Relaxed structures from a DFT study of O on C's site next to a vacancy of C in SiC (P63mc); 4H polytype, on the C site with 4 Si at 1.89 Å and the C site with 4 Si at 1.88 to 1.90 Å

They can include metastable forms, forms that only their symmetry keeps from distorting, and reference structures, such as a clean host or a free molecule. Many lattices were held, and may come from another functional. Learned potentials proposed many of the starting structures, and made any amorphous part.

A supercell with the defect (78 C, 1 O and 80 Si atoms), relaxed in r2SCAN:
159
Lattice="-6.1558 10.6622 0 7.6948 -2.6655 -10.0772 -12.3116 -5.3311 0" pbc="T T T"
Si -3.044 -5.357 -10.063
Si -6.132 -5.344 -10.071
Si -4.614 -2.67 -10.075
Si -1.543 -2.663 -10.075
Si 1.548 -2.659 -10.074
Si 4.639 -2.671 -10.074
Si -0.01 0 -10.07
Si 3.087 -0.001 -10.071
Si -10.728 2.643 -10.065
Si -1.554 2.669 -10.073
Si 1.533 2.659 -10.071
C -3.019 -5.372 -8.175
C -6.12 -5.348 -8.185
C -7.694 -2.681 -8.189
C 4.648 -2.67 -8.189
C -4.624 -2.645 -8.185
C -1.547 -2.646 -8.189
C 1.556 -2.637 -8.191
C -9.274 -0.086 -8.198
C -3.119 0.025 -8.192
C -0.021 -0.001 -8.186
C 3.088 0.001 -8.189
C -6.247 0.072 -8.224
C -10.689 2.633 -8.178
C 1.508 2.636 -8.186
C -4.738 2.713 -8.22
C -1.593 2.666 -8.183
C -3.075 5.343 -8.191
C -0.003 5.319 -8.189
C -6.11 5.414 -8.199
Si -6.816 2.164 -8.05
Si -4.565 -6.25 -7.558
Si -6.149 -3.561 -7.568
Si -3.069 -3.559 -7.561
Si 0.01 -3.514 -7.567
Si -7.701 -0.888 -7.589
Si -1.574 -0.871 -7.562
Si 1.538 -0.873 -7.563
Si 4.637 -0.892 -7.565
Si -4.691 -0.812 -7.585
Si -3.2 1.806 -7.583
Si -0.043 1.77 -7.561
Si 3.071 1.775 -7.565
Si -1.552 4.445 -7.564
Si 1.518 4.408 -7.562
Si -4.628 4.456 -7.586
Si -3.066 7.115 -7.567
Si 0.044 7.095 -7.561
Si -9.126 1.66 -7.534
Si -7.547 4.415 -7.534
C -7.689 -6.224 -5.675
C -6.157 -3.551 -5.673
C -9.236 -3.544 -5.672
C -3.082 -3.545 -5.665
C -10.777 -0.899 -5.662
C -1.557 -0.879 -5.664
C 1.535 -0.88 -5.671
C -7.688 -0.847 -5.675
C -4.65 -0.839 -5.672
C -12.295 1.768 -5.669
C -3.143 1.783 -5.668
C -0.026 1.776 -5.663
C -10.755 4.433 -5.664
C -4.648 4.425 -5.668
C -1.549 4.442 -5.665
C -6.161 7.118 -5.671
C -3.082 7.103 -5.673
C -9.214 1.756 -5.62
C -7.672 4.444 -5.621
O -6.164 1.788 -5.346
Si -6.145 -5.337 -5.055
Si -7.692 -2.653 -5.055
Si 3.083 0.003 -5.054
Si -4.621 8.001 -5.053
Si -1.528 7.988 -5.055
Si -4.629 -2.654 -5.049
Si -1.543 -2.659 -5.041
Si -9.247 -0.01 -5.02
Si -6.17 -0.026 -4.995
Si -3.09 0.008 -5.038
Si -0.007 0.001 -5.04
Si -10.766 2.66 -5.028
Si -7.738 2.694 -4.986
Si -4.6 2.697 -4.988
Si -1.56 2.67 -5.041
Si 1.529 2.658 -5.038
Si -9.232 5.337 -5.029
Si -3.083 5.327 -5.041
Si 0 5.324 -5.039
Si -6.157 5.352 -5.02
C -9.223 -5.337 -3.175
C -4.618 -2.657 -3.162
C -7.692 -2.649 -3.177
C -12.308 -0.01 -3.151
C -13.841 2.654 -3.176
C -12.301 5.329 -3.177
C -3.079 5.326 -3.154
C -7.696 7.997 -3.152
C -4.624 7.987 -3.175
C -10.769 -2.678 -3.148
C -9.237 -0.007 -3.137
C -6.159 0.011 -3.139
C -3.077 0.003 -3.15
C 0.007 -0.005 -3.15
C -10.774 2.666 -3.143
C -7.697 2.668 -3.129
C -4.622 2.67 -3.133
C -1.541 2.66 -3.149
C -9.235 5.335 -3.145
C -6.154 5.335 -3.138
Si -7.678 -4.43 -2.567
Si -15.389 3.532 -2.565
Si -10.754 -4.458 -2.518
Si -12.303 -1.786 -2.512
Si -9.232 -1.784 -2.516
Si -6.155 -1.78 -2.519
Si -3.076 -1.777 -2.52
Si -13.846 0.883 -2.524
Si -10.777 0.888 -2.512
Si -7.706 0.886 -2.5
Si -4.606 0.887 -2.503
Si -1.526 0.883 -2.512
Si -12.317 3.557 -2.527
Si -9.248 3.562 -2.503
Si -6.159 3.565 -2.497
Si -3.066 3.557 -2.506
Si -10.774 6.223 -2.525
Si -7.697 6.222 -2.511
Si -4.613 6.218 -2.517
Si -6.151 8.879 -2.522
C -15.397 3.503 -0.711
C -13.815 6.256 -0.712
C -10.727 -4.469 -0.61
C -12.287 -1.792 -0.614
C -9.224 -1.775 -0.624
C -6.145 -1.764 -0.632
C -13.844 0.874 -0.635
C -10.774 0.893 -0.621
C -7.693 0.89 -0.616
C -4.602 0.889 -0.619
C -1.508 0.875 -0.616
C -6.157 3.547 -0.614
C -3.064 3.543 -0.617
C -12.326 3.564 -0.637
C -9.242 3.556 -0.616
C -10.771 6.226 -0.636
C -7.698 6.213 -0.619
C -4.616 6.2 -0.626
C -9.227 8.884 -0.627
C -6.149 8.87 -0.628
Si -15.297 5.277 -0.087
Si -7.683 -2.657 -0.012
Si -15.382 -0.007 0
Si -13.87 2.663 -0.017
Si -10.796 2.676 -0.003
Si -12.328 5.352 -0.015
Si -10.769 7.998 -0.004
Si -7.691 7.991 0
Si -4.614 7.977 -0.012
